Relaxed surfaces of CsTlCu2Ge2Se6 (P4cc)

Miller indices refer to the conventional cell with roughly a = 8.8 Å, c = 18.9 Å. A slab's termination, or an adsorbate's site, needn't be the most stable one. Unless it was free, the lattice is the bulk crystal's, which may come from another functional.

A (100) slab (8 Cs, 16 Cu, 16 Ge, 48 Se and 8 Tl atoms), relaxed in r2SCAN with the first 44 atoms held:
96
Lattice="8.5846 0 0 0 18.8025 0 0 0 32.0604" pbc="T T F"
Se 3.03 0.053 12.513
Se 5.555 9.454 12.513
Cu 5.556 4.77 13.72
Cu 3.028 14.171 13.72
Ge 4.292 1.692 13.776
Cs 0 2.029 13.776
Cu 3.028 4.77 13.833
Cs 0 7.591 13.776
Ge 4.292 7.81 13.776
Ge 4.292 11.093 13.776
Cs 0 11.431 13.776
Cu 5.556 14.171 13.833
Cs 0 16.993 13.776
Ge 4.292 17.211 13.776
Se 5.555 0.053 15.04
Se 3.03 9.454 15.04
Se 5.586 6.48 15.232
Se 2.998 15.881 15.232
Se 3.043 3.007 15.286
Se 5.541 12.409 15.286
Se 1.264 0.053 16.806
Se 7.075 3.007 16.82
Cu 8.528 4.77 16.805
Se 1.456 6.48 16.775
Se 7.321 9.454 16.806
Se 1.509 12.409 16.82
Cu 0.057 14.171 16.805
Se 7.129 15.881 16.775
Tl 4.292 1.219 18.069
Ge 0 1.692 18.069
Tl 4.292 5.082 18.069
Ge 0 7.81 18.069
Tl 4.292 10.62 18.069
Ge 0 11.093 18.069
Tl 4.292 14.483 18.069
Ge 0 17.211 18.069
Se 7.321 0.053 19.332
Se 1.509 3.007 19.318
Cu 0.057 4.77 19.333
Se 1.264 9.454 19.332
Se 7.075 12.409 19.318
Cu 8.528 14.171 19.333
Se 7.129 6.48 19.363
Se 1.456 15.881 19.363
Se 7.402 2.754 8.038
Se 1.183 12.155 8.038
Se 1.252 6.578 8.083
Se 7.332 15.979 8.083
Cu 0.007 4.683 8.166
Cu 8.577 14.084 8.166
Se 6.975 9.31 8.34
Se 1.61 18.711 8.34
Ge 0.273 1.579 9.42
Ge 8.312 10.981 9.42
Ge 8.363 7.72 9.5
Ge 0.222 17.121 9.5
Tl 4.721 1.27 9.648
Tl 3.864 10.671 9.648
Tl 3.786 5.172 9.651
Tl 4.799 14.573 9.651
Cu 0.079 4.658 10.696
Cu 8.506 14.06 10.696
Se 7.557 0.011 10.751
Se 1.641 2.983 10.771
Se 1.027 9.413 10.751
Se 6.943 12.384 10.771
Se 7.069 6.291 10.851
Se 1.516 15.692 10.851
Se 5.549 3.008 12.274
Se 3.036 12.41 12.274
Se 2.933 6.497 12.354
Se 5.652 15.898 12.354
Se 5.515 2.985 20.628
Se 3.002 6.611 20.642
Se 3.07 12.386 20.628
Se 5.583 16.012 20.642
Se 2.858 0.077 20.918
Se 5.727 9.478 20.918
Cu 2.994 4.767 21.984
Cu 5.52 4.84 21.956
Cu 3.065 14.241 21.956
Cu 5.59 14.168 21.984
Ge 4.161 1.731 22.125
Ge 4.385 7.853 22.114
Ge 4.424 11.132 22.125
Ge 4.2 17.255 22.114
Cs 8.411 2.14 22.42
Cs 0.174 11.541 22.42
Cs 0.137 7.476 22.473
Cs 8.447 16.877 22.473
Se 5.398 0.104 23.423
Se 3.186 9.506 23.423
Se 2.982 3.121 23.565
Se 5.556 6.46 23.56
Se 5.603 12.523 23.565
Se 3.029 15.861 23.56

A (100) slab (8 Cs, 16 Cu, 16 Ge, 48 Se and 8 Tl atoms), relaxed in r2SCAN with the first 50 atoms held:
96
Lattice="8.5846 0 0 0 18.8025 0 0 0 33.5493" pbc="T T F"
Se 3.03 0.053 12.513
Se 5.555 9.454 12.513
Cu 5.556 4.77 13.72
Cu 3.028 14.171 13.72
Ge 4.292 1.692 13.776
Cs 0 2.029 13.776
Cu 3.028 4.77 13.833
Cs 0 7.591 13.776
Ge 4.292 7.81 13.776
Ge 4.292 11.093 13.776
Cs 0 11.431 13.776
Cu 5.556 14.171 13.833
Cs 0 16.993 13.776
Ge 4.292 17.211 13.776
Se 5.555 0.053 15.04
Se 3.03 9.454 15.04
Se 5.586 6.48 15.232
Se 2.998 15.881 15.232
Se 3.043 3.007 15.286
Se 5.541 12.409 15.286
Se 1.264 0.053 16.806
Se 7.075 3.007 16.82
Cu 8.528 4.77 16.805
Se 1.456 6.48 16.775
Se 7.321 9.454 16.806
Se 1.509 12.409 16.82
Cu 0.057 14.171 16.805
Se 7.129 15.881 16.775
Tl 4.292 1.219 18.069
Ge 0 1.692 18.069
Tl 4.292 5.082 18.069
Ge 0 7.81 18.069
Tl 4.292 10.62 18.069
Ge 0 11.093 18.069
Tl 4.292 14.483 18.069
Ge 0 17.211 18.069
Se 7.321 0.053 19.332
Se 1.509 3.007 19.318
Cu 0.057 4.77 19.333
Se 1.264 9.454 19.332
Se 7.075 12.409 19.318
Cu 8.528 14.171 19.333
Se 7.129 6.48 19.363
Se 1.456 15.881 19.363
Se 5.541 3.007 20.852
Se 2.998 6.48 20.905
Se 3.043 12.409 20.852
Se 5.586 15.881 20.905
Se 3.03 0.053 21.097
Se 5.555 9.454 21.097
Se 7.664 2.767 7.986
Se 1.448 6.63 8.134
Se 1.479 12.077 8.092
Cu 0.235 4.71 8.182
Se 7.208 9.365 8.23
Se 1.87 18.754 8.461
Ge 0.049 17.129 9.037
Ge 8.459 11 9.426
Tl 5.068 1.418 9.507
Ge 0.462 1.563 9.45
Ge 8.483 7.741 9.486
Cu 1.605 13.87 9.46
Tl 3.892 10.354 9.584
Tl 3.85 5.06 9.7
Tl 4.377 14.325 9.981
Se 7.637 0.035 10.674
Cu 0.081 4.681 10.713
Se 6.909 12.329 10.655
Se 7.101 6.347 10.774
Se 1.067 9.424 10.839
Se 1.317 15.693 10.808
Se 1.678 3.05 10.879
Cu 8.194 14.174 10.925
Se 5.562 3.012 12.29
Se 3.022 12.406 12.264
Se 5.641 15.879 12.329
Se 2.942 6.499 12.35
Cu 5.523 4.828 22.232
Cu 3.226 14.232 22.175
Cu 3.017 4.68 22.3
Ge 4.306 7.787 22.348
Ge 4.338 17.255 22.328
Ge 4.27 1.704 22.355
Cs 8.533 2.045 22.442
Ge 4.223 11.032 22.364
Cs 0.027 7.407 22.507
Cs 8.542 11.436 22.483
Cs 0.005 16.746 22.601
Cu 5.662 14.656 22.844
Se 5.568 0.085 23.608
Se 2.925 9.38 23.554
Se 3.035 2.999 23.834
Se 5.524 6.471 23.819
Se 3.209 15.828 23.799
Se 5.097 11.724 24.475
Se 6.656 13.512 24.495

A (210) slab (12 Cs, 24 Cu, 24 Ge, 72 Se and 12 Tl atoms), relaxed in r2SCAN with the first 58 atoms held:
144
Lattice="18.8025 0 0 0 19.1958 0 0 0 29.8171" pbc="T T F"
Se 6.48 3.801 12.536
Se 12.409 3.828 12.471
Se 0.053 3.615 12.593
Cu 14.171 2.536 13.134
Cu 4.77 2.434 13.185
Se 3.007 5.886 13.157
Se 15.881 5.87 13.225
Cu 14.171 8.783 13.333
Se 9.454 5.984 13.383
Cu 4.77 8.834 13.434
Se 9.454 1.354 13.724
Se 3.007 1.128 13.821
Se 15.881 1.196 13.838
Ge 1.692 7.678 13.949
Ge 7.81 7.678 13.949
Ge 11.093 7.678 13.949
Ge 17.211 7.678 13.949
Tl 1.219 17.276 13.949
Tl 5.082 17.276 13.949
Tl 10.62 17.276 13.949
Tl 14.483 17.276 13.949
Se 3.007 14.228 14.076
Se 15.881 14.161 14.06
Se 9.454 14.003 14.174
Cu 4.77 6.522 14.463
Se 9.454 9.373 14.514
Cu 14.171 6.573 14.565
Se 3.007 9.471 14.74
Se 15.881 9.487 14.672
Cu 4.77 12.923 14.712
Cu 14.171 12.821 14.763
Se 0.053 11.742 15.304
Se 12.409 11.528 15.426
Se 6.48 11.556 15.362
Se 0.053 7.114 15.644
Se 6.48 7.172 15.83
Se 12.409 0.442 15.879
Se 6.48 0.506 15.907
Cs 2.029 3.839 15.868
Cs 7.591 3.839 15.868
Cs 11.431 3.839 15.868
Cs 16.993 3.839 15.868
Se 12.409 7.236 15.857
Ge 1.692 13.437 15.868
Ge 7.81 13.437 15.868
Ge 11.093 13.437 15.868
Ge 17.211 13.437 15.868
Se 0.053 0.564 16.093
Se 12.409 15.346 16.311
Se 0.053 15.132 16.433
Se 6.48 15.318 16.375
Cu 4.77 13.951 17.024
Cu 14.171 14.053 16.973
Se 3.007 17.404 16.997
Se 15.881 17.387 17.064
Cu 14.171 1.105 17.172
Se 9.454 17.501 17.222
Cu 4.77 1.156 17.274
Cs 3.446 18.573 7.962
Cs 17.122 0.04 8.153
Cs 9.509 18.948 8.204
Se 12.224 16.43 8.372
Se 0.155 16.161 8.48
Se 6.542 16.461 8.459
Se 15.917 13.838 9.248
Se 2.924 13.69 9.3
Se 9.471 13.895 9.493
Cu 13.997 16.928 9.722
Se 2.861 2.42 10.053
Ge 17.23 15.555 10.109
Se 15.962 2.632 10.198
Cs 4.656 5.607 10.153
Ge 1.707 15.463 10.215
Ge 7.815 15.535 10.171
Ge 11.079 15.586 10.219
Se 9.436 2.718 10.349
Cu 5.129 16.671 10.348
Tl 14.472 5.348 10.624
Tl 10.671 5.689 10.597
Cu 14.256 14.543 10.63
Cu 4.633 14.231 10.664
Cu 14.188 1.338 10.826
Cu 4.717 1.363 10.843
Se 15.928 17.4 10.838
Se 6.599 0.117 11.07
Se 12.308 0.103 11.133
Se 9.386 17.096 11.059
Se 2.989 17.255 11.071
Se 0.015 0.196 11.453
Se -0.001 14.861 11.822
Cs 16.814 11.557 11.919
Se 6.379 14.894 11.947
Ge 1.656 1.87 12.019
Ge 7.799 1.925 12.005
Ge 11.055 1.9 11.971
Se 12.395 8.149 12.017
Cs 2.035 11.533 12.046
Cs 7.53 11.612 12
Cs 11.518 11.631 12.006
Se 12.488 14.965 11.996
Ge 17.249 1.904 12.077
Se 6.506 8.226 12.056
Se 0.041 8.25 12.243
Se 9.452 12.901 17.541
Se 15.933 6.874 17.609
Tl 14.383 9.695 17.647
Tl 1.306 9.815 17.599
Se 2.986 6.802 17.657
Se 2.973 12.717 17.684
Se 15.908 12.753 17.677
Ge 7.893 0.002 17.75
Ge 17.154 0.027 17.786
Tl 5.117 9.349 17.771
Tl 10.474 9.487 17.804
Ge 1.653 19.148 17.782
Ge 11.1 19.152 17.821
Se 9.402 6.427 17.872
Cu 4.862 17.959 18.179
Cu 14.047 17.985 18.245
Se 9.472 1.707 18.324
Cu 14.159 5.671 18.398
Se 2.972 1.813 18.535
Se 15.885 1.843 18.495
Cu 4.71 5.536 18.461
Se 18.761 4.586 18.973
Se 6.402 4.128 19.061
Se 12.558 4.243 19.156
Ge 1.64 6.231 19.545
Se 0.036 18.698 19.479
Ge 11.077 5.973 19.619
Ge 17.158 6.376 19.587
Se 6.562 18.531 19.575
Se 12.381 18.605 19.635
Ge 7.833 5.934 19.663
Se 0.099 7.995 20.042
Se 12.142 8.021 20.118
Se 6.573 7.839 20.234
Cu 14.089 6.956 20.592
Cu 4.734 6.608 20.739
Tl 5.237 1.809 20.818
Tl 0.98 2.461 20.984
Se 9.461 5.317 21.262
Se 2.871 5.459 21.352
Se 15.925 5.96 21.46
